Relaxed crystal structures

SnSiSe4 (I-4), relaxed in r2SCAN+rVV10:
{"group": "I-4", "cell": {"a": 5.891, "c": 9.799}, "sites": [["Si", "2a", 0, 0, 0], ["Sn", "2c", 0, 0.5, 0.25], ["Se", "8g", 0.2495, 0.22, 0.1181]]}

Cs4SnSe4 (P-43n), relaxed in r2SCAN+rVV10:
{"group": "P-43n", "cell": {"a": 14.485}, "sites": [["Cs", "8e", 0.1522, 0.1522, 0.1522], ["Cs", "24i", 0.4141, 0.1517, 0.3633], ["Sn", "2a", 0, 0, 0], ["Sn", "6d", 0.25, 0, 0.5], ["Se", "8e", 0.3992, 0.3992, 0.3992], ["Se", "24i", 0.1544, 0.1089, 0.4019]]}

Sr2SnSe3 (P-3m1), relaxed in r2SCAN:
{"group": "P-3m1", "cell": {"a": 4.392, "c": 10.768}, "sites": [["Sn", "1a", 0, 0, 0], ["Sr", "2d", "1/3", "2/3", 0.6694], ["Se", "2d", "1/3", "2/3", 0.1619], ["Se", "1b", 0, 0, 0.5]]}

K4SnSe4 (P-421c), relaxed in r2SCAN+rVV10:
{"group": "P-42_1c", "cell": {"a": 8.766, "c": 7.973}, "sites": [["K", "8e", 0.4183, 0.1979, 0.9676], ["Sn", "2a", 0, 0, 0], ["Se", "8e", 0.0917, 0.2247, 0.1757]]}

K4SnSe4 (Pnma), relaxed in r2SCAN:
{"group": "Pnma", "cell": {"a": 14.68, "b": 10.286, "c": 8.374}, "sites": [["K", "4a", 0, 0, 0], ["K", "4c", 0.077, 0.25, 0.4864], ["K", "8d", 0.2262, 0.5494, 0.3425], ["Sn", "4c", 0.3334, 0.25, 0.2395], ["Se", "4c", 0.1727, 0.25, 0.1207], ["Se", "4c", 0.3244, 0.25, 0.5434], ["Se", "8d", 0.0848, 0.5491, 0.6461]]}
